Relaxed structures from a DFT study of Te on As's site at the Ga core of the 90° Shockley partial in GaAs (F-43m)

They can include metastable forms and reference structures, such as a clean host or a free molecule. Learned potentials proposed many of the starting structures, and made any amorphous part.

The defect in the dipole's cell (As287Ga288Te, charge -1), relaxed in r2SCAN:
576
Lattice="19.6274 -19.6999 0.0151 21.968 19.6999 -0.0305 0 0 16.0337" pbc="T T T"
As 20.436 -16.821 0.04
Ga 22.719 -15.987 0.032
As 15.678 -13.533 0.027
As 22.624 -13.532 0.017
Ga 17.996 -12.711 0.024
As 10.983 -10.264 0.038
As 17.966 -10.249 0.016
Ga 13.314 -9.422 0.007
Ga 20.286 -9.433 0.009
As 20.321 -6.975 0.006
Ga 29.508 -6.194 -0.002
Ga 8.578 -6.128 0.036
Ga 15.705 -6.14 0.005
As 36.223 -3.783 -0.007
As 15.847 -3.683 0.009
Ga 18.203 -2.862 0.003
As 18.536 -0.418 0
As 38.244 -0.432 -0.002
As 35.449 2.819 0.023
As 7.633 2.895 -0.005
As 21.146 2.876 -0.009
Ga 30.604 3.598 0.045
Ga 37.755 3.704 0.014
Ga 16.648 3.761 -0.006
As 30.605 6.092 0.016
As 16.711 6.194 -0.004
As 23.584 6.161 -0.007
Ga 32.941 6.942 0.008
Ga 19.005 7 -0.007
Ga 25.916 6.966 -0.004
As 19.018 9.445 0
As 25.944 9.43 0
Ga 14.43 10.217 0.009
Ga 28.27 10.245 0.011
Ga 21.317 10.263 -0.002
As 14.402 12.65 0.041
As 21.275 12.714 0.004
As 28.237 12.715 0.009
Ga 16.685 13.48 -0.009
Ga 23.575 13.536 0.005
As 23.453 15.989 0.012
Ga 18.845 16.803 0
As 8.502 -3.664 0.062
Ga 3.774 -2.866 0.059
As 3.472 -0.413 0.121
Ga 1.145 0.424 0.082
Ga 7.912 0.424 0.088
Ga 31.88 -3.012 0.153
Ga 13.895 0.627 0.269
As 32.444 -0.625 0.625
Ga 11.655 0.619 1.308
As 34.69 -0.605 1.789
As 12.24 -3.565 1.857
As 28.758 -0.471 1.892
Ga 24.326 0.422 1.922
As 10.975 2.936 1.897
Ga 8.704 7.016 1.943
As 16.979 -16.819 2.042
Ga 19.279 -15.987 2.04
As 19.166 -13.533 2.026
As 26.045 -13.5 1.993
Ga 14.466 -12.752 2.03
Ga 21.47 -12.713 2.019
As 14.463 -10.264 2.02
As 21.436 -10.259 2.01
As 28.305 -10.256 1.982
Ga 30.614 -9.503 1.99
Ga 9.814 -9.396 2.038
Ga 16.797 -9.436 2.022
Ga 23.738 -9.432 2.004
As 30.602 -7.081 1.99
As 16.837 -6.966 2.024
As 23.766 -6.981 1.998
As 9.826 -6.899 2.027
Ga 19.175 -6.152 2.011
Ga 26.073 -6.171 1.987
Ga 12.175 -6.049 1.951
As 5.018 -3.672 2.049
As 19.308 -3.692 2.016
As 26.163 -3.717 1.976
Ga 35.098 -3.02 2.011
Ga 21.644 -2.857 1.993
Ga 28.47 -2.928 1.978
Ga 14.69 -2.8 1.981
As 21.969 -0.409 1.979
Ga 17.505 0.42 2.028
Ga 39.266 0.425 2.024
As 4.24 2.876 2.018
As 17.72 2.876 1.999
As 24.641 2.87 1.976
Ga 34.151 3.555 2.016
Ga 20.025 3.706 1.999
Ga 27.021 3.654 1.982
Ga 6.49 3.763 1.974
Ga 13.217 3.828 1.966
As 27.091 6.13 1.993
As 34.099 6.064 2.006
As 13.273 6.244 1.995
As 20.128 6.161 2
Ga 29.44 6.934 2.026
Ga 15.577 6.993 2.002
Ga 22.439 6.986 2
As 15.579 9.425 2.012
As 22.469 9.443 2.005
As 29.461 9.426 2.013
Ga 17.866 10.253 2.007
Ga 24.785 10.265 2.006
As 17.82 12.698 2.013
As 24.755 12.727 2.01
Ga 20.105 13.527 2.007
Ga 27.069 13.566 2.018
As 19.987 15.977 2.011
Ga 22.262 16.817 2.011
As 21.959 19.274 2.021
Ga 32.89 -6.303 2.087
Ga 7.334 -2.787 2.103
As 15.214 -0.392 2.059
Ga 4.66 0.431 2.1
As 31.703 2.759 2.1
As 32.852 -3.881 2.178
As 7.041 -0.333 2.226
Ga 31.027 0.365 2.329
As 11.76 -0.355 3.636
Ga 11.194 -2.741 3.919
Ga 27.66 0.378 3.892
Ga 9.861 3.808 3.927
As 9.848 6.235 3.938
As 20.435 -16.825 4.042
Ga 22.723 -15.994 4.037
As 15.669 -13.549 4.031
As 22.614 -13.544 4.023
Ga 17.99 -12.724 4.027
Ga 24.903 -12.719 4.011
As 10.979 -10.266 4.033
As 17.966 -10.263 4.02
As 24.86 -10.275 4.006
Ga 27.156 -9.477 3.991
Ga 13.301 -9.391 4.014
Ga 20.284 -9.443 4.013
As 20.322 -6.985 4.008
As 27.151 -7.047 3.992
As 13.32 -6.897 3.99
Ga 29.461 -6.331 3.992
Ga 22.636 -6.156 4
Ga 15.678 -6.108 4.024
Ga 8.667 -6.005 4.038
As 29.45 -3.92 3.967
As 22.756 -3.701 3.99
As 15.777 -3.64 4.03
As 8.703 -3.496 4.045
Ga 3.767 -2.874 4.037
Ga 25.07 -2.877 3.977
Ga 18.163 -2.844 4.014
As 3.436 -0.42 4.04
As 25.347 -0.426 3.959
As 38.066 -0.431 3.963
Ga 1.11 0.419 4.034
Ga 14.06 0.406 4.045
Ga 20.873 0.423 4.016
Ga 35.671 0.393 3.978
As 28.153 2.814 4.007
As 35.407 2.846 4.013
As 14.29 2.877 3.954
As 21.159 2.874 3.996
As 7.578 3.002 3.998
Ga 16.586 3.693 3.997
Ga 23.496 3.698 3.988
Ga 37.739 3.688 4.003
As 16.682 6.146 4.005
As 23.599 6.161 3.996
Ga 32.939 6.934 4.016
Ga 12.139 7.023 3.996
Ga 18.981 6.973 4.004
Ga 25.933 6.977 3.997
As 12.127 9.444 3.998
As 19.004 9.426 4.01
As 25.97 9.45 4.002
Ga 14.437 10.201 4.024
Ga 21.303 10.254 4.008
Ga 28.299 10.291 4.011
As 21.26 12.709 4.012
As 28.304 12.779 4.008
Ga 16.671 13.505 4.024
Ga 23.559 13.532 4.008
As 23.443 15.986 4.009
Ga 18.82 16.818 4.006
As 36.199 -3.748 4.056
As 18.524 -0.402 4.071
Ga 30.572 3.606 4.097
As 30.593 6.096 4.054
As 14.412 12.623 4.058
Ga 31.672 -3.05 4.17
Ga 8.079 0.617 4.303
As 31.146 -0.646 4.59
Ga 10.317 0.612 5.328
As 28.871 -0.641 5.744
As 10.949 2.931 5.908
As 16.946 -16.828 6.045
Ga 19.255 -16.003 6.041
As 19.152 -13.545 6.035
As 26.041 -13.502 6.027
Ga 14.5 -12.713 6.035
Ga 21.458 -12.726 6.027
As 21.423 -10.27 6.021
As 28.303 -10.264 5.995
As 14.481 -10.239 6.014
Ga 30.605 -9.482 6.016
Ga 9.816 -9.405 6.038
Ga 16.811 -9.428 6.021
Ga 23.724 -9.447 6.009
As 30.59 -7.061 6.02
As 16.851 -6.966 6.011
As 23.745 -6.999 6.006
As 9.827 -6.907 6.036
Ga 19.186 -6.153 6.011
Ga 26.05 -6.207 5.998
Ga 12.172 -6.052 6.014
As 26.11 -3.761 5.988
As 4.992 -3.701 6.025
As 19.321 -3.698 6
As 12.229 -3.562 6.011
Ga 28.411 -3.039 5.956
Ga 21.657 -2.864 5.998
Ga 35.028 -2.899 6.047
Ga 7.293 -2.806 6.005
As 21.986 -0.418 6.007
As 34.713 -0.448 6.023
Ga 24.308 0.428 5.987
Ga 39.205 0.41 5.998
As 4.232 2.879 6.027
As 17.701 2.872 6.006
As 24.627 2.875 5.998
Ga 13.239 3.726 5.967
Ga 20.021 3.692 5.998
Ga 26.99 3.682 5.991
Ga 6.494 3.762 6.022
As 27.082 6.149 6.007
As 34.15 6.139 6.019
As 13.26 6.171 5.986
As 20.125 6.152 6.005
Ga 8.707 7.003 5.959
Ga 15.557 6.972 6.011
Ga 22.439 6.974 6
Ga 29.427 6.958 6.042
As 15.57 9.411 6.029
As 22.467 9.433 6.007
As 29.457 9.44 6.021
Ga 17.859 10.247 6.014
Ga 24.782 10.251 6.005
As 17.816 12.694 6.025
As 24.745 12.711 6.006
Ga 20.097 13.539 6.013
Ga 27.056 13.544 5.999
As 19.981 15.993 6.014
Ga 22.259 16.829 6.006
As 21.951 19.286 6.001
Ga 32.885 -6.281 6.065
As 32.83 -3.865 6.122
Ga 14.646 -2.774 6.056
As 6.751 -0.397 6.1
Ga 4.469 0.418 6.068
Ga 17.334 0.427 6.067
As 31.886 2.836 6.1
Ga 34.225 3.669 6.053
As 14.94 -0.326 6.192
Ga 32.386 0.425 6.352
As 10.2 -0.373 7.641
Ga 10.813 -2.751 7.907
As 25.497 -0.428 7.929
Ga 27.901 0.39 7.869
Ga 9.879 3.784 7.925
As 20.423 -16.827 8.046
Ga 22.708 -15.996 8.036
As 15.671 -13.542 8.044
As 22.614 -13.542 8.031
Ga 17.988 -12.717 8.041
Ga 24.895 -12.69 8.02
As 10.985 -10.272 8.04
As 17.963 -10.254 8.032
As 24.862 -10.252 8.016
Ga 27.163 -9.459 7.999
Ga 13.314 -9.425 8.023
Ga 20.282 -9.437 8.026
As 20.319 -6.977 8.021
As 27.165 -7.025 8.005
As 13.355 -6.947 7.993
Ga 22.637 -6.154 8.014
Ga 29.463 -6.248 8.019
Ga 8.58 -6.128 8.032
Ga 15.707 -6.141 8.019
As 29.477 -3.824 7.995
As 8.504 -3.664 8.014
As 15.853 -3.684 7.998
As 22.759 -3.695 8.009
As 36.178 -3.734 8.046
Ga 3.774 -2.864 8.024
Ga 18.209 -2.863 8.009
Ga 25.081 -2.868 7.997
As 18.542 -0.419 8.01
As 38.156 -0.428 8.027
Ga 20.864 0.424 7.994
As 28.191 2.838 7.969
As 35.426 2.807 8.042
As 7.633 2.895 8.002
As 21.148 2.873 8.006
As 14.369 3.012 8.003
Ga 23.484 3.701 8.002
Ga 37.727 3.691 8.032
Ga 16.652 3.763 8.011
As 30.604 6.091 8.039
As 9.843 6.213 7.959
As 16.713 6.196 8.015
As 23.586 6.158 8.009
Ga 32.945 6.931 8.031
Ga 12.141 6.993 7.986
Ga 19.006 7.003 8.009
Ga 25.919 6.964 8.014
As 12.132 9.42 7.994
As 19.018 9.448 8.016
As 25.946 9.429 8.015
Ga 14.426 10.228 8.031
Ga 28.271 10.244 8.027
Ga 21.316 10.268 8.01
As 21.271 12.72 8.013
As 28.239 12.714 8.01
Ga 16.658 13.524 8.021
Ga 23.571 13.541 8.008
As 23.451 15.994 8.004
Ga 18.811 16.818 8.018
Ga 31.739 -3.002 8.122
As 3.447 -0.413 8.103
Ga 35.795 0.329 8.101
Ga 1.104 0.416 8.055
Ga 7.911 0.423 8.067
Ga 30.599 3.598 8.079
As 14.388 12.661 8.066
Ga 13.91 0.631 8.275
As 32.216 -0.688 8.443
Ga 11.666 0.634 9.294
As 12.291 -3.575 9.828
Ga 7.224 -2.73 9.926
Ga 24.332 0.417 9.943
As 10.977 2.941 9.911
As 19.164 -13.536 10.041
As 26.046 -13.507 10.009
Ga 14.465 -12.758 10.05
Ga 21.466 -12.717 10.034
As 14.465 -10.268 10.035
As 21.432 -10.262 10.028
As 28.306 -10.256 9.999
Ga 30.617 -9.494 10.01
Ga 9.822 -9.426 10.044
Ga 16.798 -9.436 10.038
Ga 23.733 -9.437 10.023
As 30.606 -7.073 10.008
As 16.84 -6.966 10.038
As 23.758 -6.986 10.019
As 9.842 -6.926 10.013
Ga 19.178 -6.151 10.028
Ga 26.063 -6.179 10.009
Ga 12.196 -6.062 9.972
As 4.971 -3.683 10.044
As 19.309 -3.691 10.03
As 26.15 -3.727 10.005
Ga 21.647 -2.857 10.012
Ga 28.454 -2.937 10
Ga 14.735 -2.799 9.98
As 28.747 -0.484 9.954
As 21.971 -0.41 9.997
Ga 17.515 0.422 10.04
Ga 39.282 0.415 10.021
As 4.231 2.883 10.027
As 17.725 2.878 10.014
As 24.643 2.866 9.996
Ga 20.029 3.705 10.013
Ga 27.023 3.65 10.001
Ga 6.489 3.755 9.984
Ga 13.22 3.834 9.979
As 34.104 6.048 10.031
As 27.092 6.126 10.011
As 13.274 6.25 10.011
As 20.13 6.161 10.013
Ga 8.704 7.016 9.96
Ga 15.578 7.001 10.019
Ga 22.44 6.986 10.013
As 15.578 9.434 10.03
As 22.468 9.445 10.016
As 29.461 9.416 10.03
Ga 17.865 10.262 10.019
Ga 24.782 10.264 10.016
As 17.819 12.707 10.019
As 24.75 12.727 10.018
Ga 20.105 13.534 10.017
Ga 27.066 13.553 10.009
As 19.991 15.981 10.012
Ga 22.266 16.819 10.009
As 21.974 19.275 10.017
As 16.97 -16.826 10.055
Ga 19.267 -15.992 10.05
Ga 32.881 -6.229 10.099
As 32.849 -3.807 10.146
Ga 35.084 -2.832 10.058
As 15.225 -0.386 10.07
As 34.636 -0.445 10.088
Ga 4.628 0.441 10.088
As 31.725 2.727 10.109
Ga 34.175 3.528 10.06
Ga 29.443 6.922 10.051
As 7.019 -0.303 10.213
Ga 31.058 0.32 10.287
As 11.796 -0.29 11.649
Ga 11.505 -2.675 11.931
Ga 27.644 0.384 11.918
Ga 35.946 0.379 11.926
Ga 9.859 3.804 11.942
As 15.686 -13.537 12.049
As 22.615 -13.541 12.039
Ga 18 -12.714 12.044
Ga 24.907 -12.72 12.027
As 17.972 -10.255 12.038
As 24.864 -10.275 12.023
Ga 27.16 -9.473 12.007
Ga 13.304 -9.402 12.03
Ga 20.288 -9.438 12.032
As 20.324 -6.981 12.028
As 27.157 -7.043 12.011
As 13.333 -6.906 12.007
Ga 29.466 -6.318 12.007
Ga 22.637 -6.153 12.021
Ga 15.69 -6.107 12.04
As 29.467 -3.909 11.988
As 22.755 -3.7 12.015
As 36.229 -3.739 12.031
As 15.788 -3.64 12.047
Ga 3.755 -2.859 12.048
Ga 25.07 -2.88 12.006
Ga 18.172 -2.844 12.031
As 25.338 -0.428 11.989
Ga 1.123 0.422 12.038
Ga 20.87 0.424 12.03
As 28.156 2.812 12.026
As 14.302 2.898 11.97
As 21.158 2.874 12.013
As 7.576 2.988 12.012
Ga 16.598 3.703 12.013
Ga 23.494 3.697 12.003
Ga 37.75 3.702 12.027
As 9.848 6.234 11.956
As 16.687 6.154 12.02
As 23.595 6.16 12.011
Ga 32.944 6.924 12.031
Ga 12.139 7.026 12.014
Ga 18.986 6.976 12.016
Ga 25.927 6.971 12.011
As 19.008 9.427 12.018
As 25.958 9.442 12.018
As 12.13 9.45 12.016
Ga 14.435 10.225 12.037
Ga 21.306 10.256 12.021
Ga 28.289 10.262 12.027
As 21.265 12.71 12.022
As 28.267 12.752 12.023
Ga 16.682 13.521 12.03
Ga 23.563 13.533 12.021
As 23.441 15.987 12.019
Ga 18.86 16.818 12.028
As 20.431 -16.823 12.055
Ga 22.717 -15.991 12.051
As 10.982 -10.274 12.051
Ga 8.663 -6.218 12.051
Te 8.716 -3.478 12.069
As 3.448 -0.409 12.051
As 18.523 -0.401 12.087
As 38.272 -0.428 12.061
Ga 14.101 0.437 12.063
As 35.454 2.829 12.057
Ga 30.594 3.565 12.106
As 30.603 6.069 12.075
As 14.414 12.652 12.059
Ga 31.695 -3.036 12.166
Ga 8.087 0.6 12.313
As 31.222 -0.634 12.648
Ga 10.321 0.601 13.364
As 28.906 -0.609 13.752
As 10.944 2.928 13.924
As 26.046 -13.504 14.043
Ga 14.507 -12.709 14.048
Ga 21.468 -12.717 14.046
As 21.432 -10.262 14.039
As 28.31 -10.256 14.011
As 14.484 -10.237 14.034
Ga 30.612 -9.469 14.035
Ga 16.814 -9.425 14.039
Ga 23.734 -9.438 14.026
As 16.853 -6.964 14.032
As 23.757 -6.989 14.025
As 30.607 -7.043 14.034
Ga 19.187 -6.15 14.031
Ga 26.064 -6.193 14.016
Ga 12.191 -6.064 14.026
As 19.315 -3.695 14.024
As 26.14 -3.749 14.012
Ga 28.444 -3.002 13.969
Ga 21.65 -2.863 14.02
Ga 35.096 -2.915 14.028
As 34.882 -0.453 13.952
As 21.973 -0.416 14.027
Ga 24.289 0.435 14.002
Ga 39.358 0.43 14.044
As 4.227 2.889 14.046
As 17.703 2.874 14.024
As 24.624 2.879 14.015
Ga 13.238 3.723 13.987
Ga 20.022 3.694 14.015
Ga 26.989 3.688 14.001
Ga 6.496 3.756 14.042
As 34.156 6.147 14.041
As 13.259 6.169 14.002
As 20.124 6.154 14.02
As 27.079 6.152 14.022
Ga 8.71 7.008 13.977
Ga 15.556 6.973 14.024
Ga 22.437 6.975 14.017
As 15.571 9.413 14.037
As 22.464 9.433 14.023
As 29.456 9.433 14.039
Ga 17.865 10.238 14.024
Ga 24.779 10.248 14.025
As 17.832 12.681 14.022
As 24.74 12.709 14.025
Ga 20.114 13.528 14.032
Ga 27.053 13.529 14.038
As 20.01 15.979 14.033
Ga 22.285 16.825 14.036
As 16.972 -16.822 14.07
Ga 19.271 -15.992 14.065
As 19.164 -13.535 14.053
Ga 9.821 -9.428 14.063
As 9.841 -6.929 14.082
Ga 32.904 -6.264 14.08
As 32.876 -3.836 14.126
As 4.934 -3.715 14.06
As 12.274 -3.568 14.068
Ga 14.686 -2.769 14.089
As 6.739 -0.355 14.14
Ga 4.448 0.432 14.1
Ga 17.338 0.43 14.086
As 31.928 2.803 14.13
Ga 34.259 3.679 14.054
Ga 29.429 6.948 14.05
As 22.055 19.288 14.053
Ga 7.164 -2.754 14.227
As 14.945 -0.319 14.215
Ga 32.619 0.412 14.357
As 10.197 -0.378 15.667
Ga 10.812 -2.755 15.948
As 25.483 -0.421 15.938
Ga 27.88 0.403 15.856
Ga 9.879 3.782 15.946
Ga 24.906 -12.676 16.036
As 24.879 -10.234 16.031
Ga 27.183 -9.432 16.015
As 27.202 -6.988 16.021
As 13.354 -6.945 16.018
Ga 22.64 -6.151 16.03
As 22.761 -3.693 16.025
As 29.564 -3.742 16.014
Ga 25.083 -2.862 16.006
Ga 20.856 0.427 16.014
Ga 35.933 0.373 15.957
As 28.19 2.846 15.979
As 14.365 3.007 16.022
Ga 23.481 3.705 16.018
As 9.844 6.212 15.976
Ga 12.142 6.991 16.003
As 12.134 9.418 16.009
